Relaxed structures: I4/m Zr5Te4(110) on P21/c Ba2Bi2O5(100)

3 cells of Zr5Te4(110) on 2 of Ba2Bi2O5(100), with [1-13] along [01-1]; the film is strained by +4.6% and −1.3% in the plane and −1.2% along its normal. The learned potential PET-MAD placed the film on the substrate, for up to three pairs of terminations. DFT then relaxed up to 6 Å on each side of the interface, with the rest of the substrate held and the rest of the film rigid, and the same atoms of each slab alone.

The interface (24 Ba, 24 Bi, 60 O, 24 Te and 30 Zr atoms), relaxed in r2SCAN+rVV10:
162
Lattice="6.07 7.5427 0 -6.07 7.5427 0 0 0 50.4" pbc="T T F"
O -4.266 7.068 7.456
O 1.804 7.068 7.456
Bi -2.243 6.725 7.86
Bi 3.827 6.725 7.86
Bi 0.98 4.936 8.011
Bi 0.98 12.479 8.011
O -3.241 5.273 9.124
O 2.829 5.273 9.124
O 0.858 3.203 9.291
O -2.185 8.211 9.278
O 3.885 8.211 9.278
O 0.858 10.745 9.291
O -0.323 5.824 9.374
O -0.323 13.366 9.374
Ba -4.974 8.241 9.648
Ba 1.096 8.241 9.648
Ba -1.819 3.17 9.783
Ba -1.819 10.713 9.783
Ba 1.201 4.37 11.634
Ba -1.821 6.971 11.599
Ba 4.249 6.971 11.599
Ba 1.201 11.913 11.634
O -0.337 1.786 12.014
O -4.649 6.91 12.004
O 1.421 6.91 12.004
O -0.337 9.328 12.014
O -1.671 4.449 12.058
O -3.357 9.577 12.052
O 2.713 9.577 12.052
O -1.671 11.992 12.058
Bi -1.521 2.849 13.366
Bi -4.556 8.466 13.366
Bi 1.514 8.466 13.366
Bi -1.521 10.391 13.366
O 0.333 3.771 14.283
O -2.702 7.543 14.283
O 3.368 7.543 14.283
O 0.333 11.314 14.283
Bi 2.187 4.694 15.2
Bi -0.849 6.62 15.2
Bi 5.222 6.62 15.2
Bi 2.187 12.237 15.2
O 2.303 3.107 16.523
O -2.051 5.541 16.541
O 4.019 5.541 16.541
O 0.984 5.773 16.541
O -0.732 8.207 16.523
O 5.338 8.207 16.523
O 2.303 10.649 16.523
O 0.984 13.316 16.541
Ba -0.539 3.19 16.928
Ba -3.574 8.124 16.928
Ba 2.496 8.124 16.928
Ba -0.539 10.732 16.928
Ba 2.555 4.353 18.853
Ba -0.48 6.961 18.853
Ba 5.59 6.961 18.853
Ba 2.555 11.896 18.853
O 1.033 1.77 19.239
O 1.033 9.313 19.239
O -2.002 9.544 19.239
O 4.068 9.544 19.239
O -0.287 4.436 19.258
O -3.321 6.878 19.258
O 2.749 6.878 19.258
O -0.287 11.979 19.258
Bi -0.17 2.849 20.58
Bi -3.205 8.466 20.58
Bi 2.865 8.466 20.58
Bi -0.17 10.391 20.58
O 1.684 3.771 21.497
O -1.351 7.543 21.497
O 4.719 7.543 21.497
O 1.684 11.314 21.497
Bi -2.532 4.694 22.414
Bi 3.538 4.694 22.414
Bi 0.503 6.62 22.414
Bi 0.503 14.163 22.414
O -2.371 3.117 23.742
O -3.76 5.74 23.749
O 0.672 8.208 23.706
O -2.404 10.663 23.748
O -0.716 13.099 23.738
O -0.713 5.607 23.792
O 2.32 5.764 23.754
O -5.418 8.183 23.775
Ba 0.78 3.204 24.135
Ba -2.262 8.122 24.106
Ba 3.82 8.102 24.122
Ba 0.761 10.728 24.056
Ba 0.727 6.934 25.992
Ba -2.291 4.374 26.131
Ba -5.22 6.921 26.104
Ba -2.192 11.948 26.128
O -0.744 9.281 26.325
O 1.036 4.465 26.415
O 2.343 9.103 26.4
O 0.934 11.891 26.367
O -2.289 6.886 26.484
O 4.253 6.916 26.477
O -0.683 2.068 26.61
O -3.798 9.402 26.619
Bi -2.184 8.547 27.742
Bi 0.832 10.323 27.702
Bi 3.897 8.525 27.756
Bi 0.843 3.031 27.894
O 2.967 11.043 28.493
O -1.31 11.119 28.479
Te -1.165 6.26 30.342
Te 2.796 6.267 30.332
Te 0.829 13.695 30.268
Zr -3.031 4.038 30.363
Zr -1.394 11.597 30.359
Zr 0.822 4.063 30.616
Te 0.816 9.625 31.145
Te -1.162 1.979 31.181
Te -3.252 9.526 31.184
Zr 4.894 6.931 32.445
Zr 0.819 6.995 32.447
Zr -3.255 6.935 32.452
Zr -1.133 4.514 32.881
Zr 2.776 4.517 32.88
Zr 0.823 12.073 32.883
Zr 0.822 2.052 33.332
Zr -1.184 9.644 33.307
Zr 2.829 9.644 33.298
Te -5.251 7.006 34.624
Te -1.207 7.025 34.594
Te 2.849 7.027 34.592
Zr -3.225 4.954 35.28
Zr 0.821 4.954 35.28
Zr -1.202 12.496 35.28
Te -1.203 2.796 35.393
Te -3.226 10.338 35.393
Te 0.821 10.338 35.393
Te -3.227 6.256 37.917
Te 0.82 6.256 37.917
Te 4.867 6.256 37.917
Zr -1.202 4.097 38.028
Zr 2.845 4.097 38.028
Zr 0.821 11.64 38.028
Te 0.821 2.016 38.697
Te -1.203 9.558 38.697
Te 2.844 9.558 38.697
Zr -5.247 6.918 39.99
Zr -1.2 6.918 39.99
Zr 2.846 6.918 39.99
Zr -3.229 4.533 40.383
Zr 0.818 4.533 40.383
Zr -1.206 12.076 40.383
Zr -1.201 2.147 40.883
Zr -3.225 9.69 40.883
Zr 0.822 9.69 40.883
Te -3.227 7.047 42.178
Te 0.82 7.047 42.178
Te 4.867 7.047 42.178
Zr -1.205 4.952 42.586
Zr 2.842 4.952 42.586
Zr 0.818 12.494 42.586
Te 0.819 2.855 42.958
Te -1.204 10.397 42.958
Te 2.843 10.397 42.958

The strained slab of I4/m Zr5Te4(110) alone (24 Te and 30 Zr atoms), relaxed in r2SCAN+rVV10:
54
Lattice="6.07 7.5427 0 -6.07 7.5427 0 0 0 25.92" pbc="T T F"
Te -1.207 6.238 6.675
Te 2.839 6.238 6.675
Te 0.816 13.781 6.675
Zr -3.231 4.149 7.057
Zr 0.816 4.149 7.056
Zr -1.207 11.692 7.057
Te -1.208 2.061 7.416
Te -3.23 9.603 7.416
Te 0.816 9.603 7.416
Zr -3.23 7.015 8.736
Zr 0.816 7.014 8.735
Zr 4.862 7.014 8.735
Zr -1.207 4.535 9.23
Zr 2.84 4.535 9.23
Zr 0.816 12.077 9.23
Zr 0.816 2.11 9.603
Zr -1.207 9.652 9.603
Zr 2.84 9.653 9.603
Te -5.254 7.044 10.9
Te -1.207 7.044 10.9
Te 2.84 7.044 10.9
Zr -3.23 4.956 11.596
Zr 0.816 4.956 11.596
Zr -1.207 12.499 11.596
Te -1.208 2.798 11.709
Te -3.231 10.341 11.709
Te 0.816 10.341 11.709
Te -3.231 6.258 14.232
Te 0.815 6.258 14.232
Te 4.862 6.258 14.232
Zr -1.207 4.099 14.343
Zr 2.84 4.099 14.343
Zr 0.817 11.642 14.343
Te 0.816 2.018 15.012
Te -1.207 9.561 15.012
Te 2.839 9.561 15.012
Zr -5.252 6.92 16.305
Zr -1.205 6.92 16.305
Zr 2.841 6.92 16.305
Zr -3.234 4.536 16.698
Zr 0.813 4.536 16.698
Zr -1.21 12.078 16.698
Zr -1.206 2.149 17.198
Zr -3.229 9.692 17.198
Zr 0.817 9.692 17.198
Te -3.231 7.05 18.493
Te 0.815 7.05 18.493
Te 4.862 7.05 18.493
Zr -1.21 4.954 18.901
Zr 2.837 4.954 18.901
Zr 0.814 12.497 18.901
Te 0.814 2.857 19.273
Te -1.209 10.399 19.273
Te 2.838 10.399 19.273
